Relaxed structures: P21/m PbTi3O7(100) on F-43m GaSb(110)

2 cells of PbTi3O7(100) on 3 of GaSb(110), with [010] along [1-1-2]; the film is strained by −1.3% and −1.8% in the plane and +1.3% along its normal. The learned potential PET-MAD placed the film on the substrate, for up to three pairs of terminations. DFT then relaxed up to 6 Å on each side of the interface, with the rest of the substrate held and the rest of the film rigid, and the same atoms of each slab alone.

The strained slab of P21/m PbTi3O7(100) alone (84 O, 12 Pb and 36 Ti atoms), relaxed in r2SCAN+rVV10:
132
Lattice="4.3202 6.1097 0 -8.6404 6.1097 0 0 0 33.6" pbc="T T F"
Pb 0.25 2.857 6.839
Pb -4.423 10.738 7.098
O -1.956 2.568 7.366
O -0.215 5.032 7.365
O 0.154 0.58 8.009
O 2.358 3.7 8.009
O -4.402 3.855 8.428
O -2.246 6.905 8.429
O -2.964 9.707 8.473
O -5.13 6.657 8.604
Ti -3.744 5.677 8.843
Ti -1.526 8.691 8.828
Ti -2.735 2.73 8.878
Ti -0.629 5.709 8.878
O 0.121 7.527 9.182
O -2.073 4.496 9.412
Ti 0.105 0.671 9.807
Ti 2.259 3.717 9.808
O -1.441 1.774 9.933
O 0.704 4.808 9.933
O -7.181 8.107 10.029
O -4.974 11.129 9.989
O -6.925 5.625 10.387
O -4.756 8.692 10.388
Ti -5.627 7.01 10.559
O -1.801 8.885 10.64
Ti -3.463 10.062 10.609
O -3.979 5.843 10.701
O -3.353 3.095 11.258
O -1.18 6.168 11.259
Ti -2.536 4.822 11.58
Ti -0.36 7.866 11.606
O -0.221 0.863 11.933
Ti -1.662 1.917 11.91
O -0.947 3.7 11.92
O 1.969 3.961 11.932
Ti 0.493 4.966 11.91
O 1.209 6.758 11.909
O -5.769 7.103 12.419
O -3.601 10.156 12.42
O -2.929 5.092 13.284
O -0.769 8.147 13.284
Pb -5.869 4.917 13.52
Pb -3.709 7.972 13.52
Pb 1.221 2.146 13.634
Pb 3.382 5.201 13.634
O -1.722 1.967 13.868
O 0.438 5.022 13.868
O -7.516 6.052 14.684
O -5.356 9.106 14.684
Ti -2.946 5.131 15.232
O -4.433 6.13 15.225
Ti -0.786 8.186 15.232
O -2.273 9.185 15.225
O -3.693 3.358 15.266
O -1.533 6.413 15.266
Ti -2.062 2.204 15.594
Ti 0.099 5.259 15.594
O -1.326 3.972 15.94
O 0.834 7.027 15.94
O -0.681 1.208 16.445
O 1.479 4.263 16.445
Ti -7.735 6.199 16.522
Ti -5.575 9.253 16.522
O -6.394 7.55 16.706
O -4.234 10.605 16.706
O -6.14 5.081 17.049
O -3.979 8.136 17.049
Ti -4.803 6.436 17.236
Ti -2.643 9.491 17.236
O -3.213 5.313 17.312
O -1.053 8.368 17.312
O -2.568 2.55 17.816
O -0.408 5.605 17.816
Ti -1.834 4.323 18.163
Ti 0.326 7.378 18.163
Ti -0.949 1.394 18.527
O -0.2 3.164 18.492
Ti 1.211 4.449 18.527
O 1.96 6.218 18.492
O -8.102 6.502 18.531
O -5.942 9.557 18.531
O -5.019 6.585 19.073
O -2.859 9.64 19.073
O -2.174 4.559 19.889
O -0.014 7.613 19.889
Pb -5.114 4.383 20.125
Pb -2.954 7.438 20.125
Pb -6.664 7.722 20.239
Pb -4.504 10.777 20.239
O -0.967 1.434 20.473
O 1.193 4.489 20.473
O -6.766 5.536 21.339
O -4.606 8.591 21.339
O -2.939 2.822 21.828
Ti -2.212 4.603 21.835
O -3.678 5.634 21.817
O -0.779 5.877 21.828
Ti -0.052 7.658 21.835
O -1.518 8.689 21.817
Ti -1.359 1.707 22.162
Ti 0.801 4.762 22.162
O -0.549 3.424 22.505
O 1.612 6.479 22.505
O 0.069 0.695 23.067
O 2.229 3.75 23.067
Ti -6.914 5.627 23.2
Ti -4.754 8.682 23.2
O -5.598 6.995 23.363
O -3.438 10.049 23.363
O -5.351 4.527 23.716
O -3.191 7.582 23.716
O -2.431 4.754 23.798
O -0.271 7.809 23.798
Ti -4.003 5.866 23.893
Ti -1.843 8.921 23.893
O -1.861 2.061 24.454
O 0.299 5.116 24.454
Ti -1.111 3.821 24.835
Ti 1.049 6.876 24.835
Ti -0.148 0.85 24.926
Ti 2.012 3.904 24.926
O -7.401 5.981 25.142
O -5.241 9.036 25.142
O 0.506 2.679 25.33
O 2.667 5.734 25.33
O -3.95 5.833 25.718
O -1.79 8.888 25.718
O -1.782 4.289 26.377
O 0.379 7.344 26.377
Pb -4.239 3.752 26.762
Pb -2.079 6.806 26.762
